Relaxed crystal structures

Zr3Ni4Si4 (Immm), relaxed in r2SCAN:
{"group": "Immm", "cell": {"a": 3.659, "b": 3.821, "c": 22.976}, "sites": [["Zr", "2a", 0, 0, 0], ["Zr", "4j", 0.5, 0, 0.3525], ["Ni", "4i", 0, 0, 0.2509], ["Ni", "4j", 0.5, 0, 0.096], ["Si", "4i", 0, 0, 0.449], ["Si", "4j", 0.5, 0, 0.1922]]}

La3Ni4As4 (Immm), relaxed in r2SCAN:
{"group": "Immm", "cell": {"a": 4.143, "b": 4.195, "c": 24.005}, "sites": [["La", "2a", 0, 0, 0], ["La", "4j", 0.5, 0, 0.1534], ["Ni", "4i", 0, 0, 0.2493], ["Ni", "4j", 0.5, 0, 0.4026], ["As", "4i", 0, 0, 0.4441], ["As", "4j", 0.5, 0, 0.3024]]}

Pr3Ni4Si4 (Immm), relaxed in r2SCAN:
{"group": "Immm", "cell": {"a": 4.068, "b": 4.166, "c": 23.311}, "sites": [["Pr", "2a", 0, 0, 0], ["Pr", "4j", 0.5, 0, 0.1501], ["Ni", "4i", 0, 0, 0.2482], ["Ni", "4j", 0.5, 0, 0.3999], ["Si", "4i", 0, 0, 0.4476], ["Si", "4j", 0.5, 0, 0.2989]]}

Pr3Be4Si4 (Immm), relaxed in r2SCAN:
{"group": "Immm", "cell": {"a": 3.993, "b": 4.185, "c": 23.27}, "sites": [["Pr", "2a", 0, 0, 0], ["Pr", "4j", 0.5, 0, 0.1495], ["Be", "4i", 0, 0, 0.2496], ["Be", "4j", 0.5, 0, 0.4028], ["Si", "4i", 0, 0, 0.4484], ["Si", "4j", 0.5, 0, 0.3039]]}

Gd3Pd4Si4 (Immm), relaxed in r2SCAN:
{"group": "Immm", "cell": {"a": 4.063, "b": 4.202, "c": 24.355}, "sites": [["Gd", "2a", 0, 0, 0], ["Gd", "4j", 0.5, 0, 0.3536], ["Pd", "4i", 0, 0, 0.2493], ["Pd", "4j", 0.5, 0, 0.0966], ["Si", "4i", 0, 0, 0.4516], ["Si", "4j", 0.5, 0, 0.1951]]}

Pr3Ni4Si4 (Immm), relaxed in revTPSS:
{"group": "Immm", "cell": {"a": 4.049, "b": 4.088, "c": 23.278}, "sites": [["Pr", "2a", 0, 0, 0], ["Pr", "4j", 0.5, 0, 0.15], ["Ni", "4i", 0, 0, 0.2487], ["Ni", "4j", 0.5, 0, 0.4002], ["Si", "4i", 0, 0, 0.4479], ["Si", "4j", 0.5, 0, 0.2996]]}
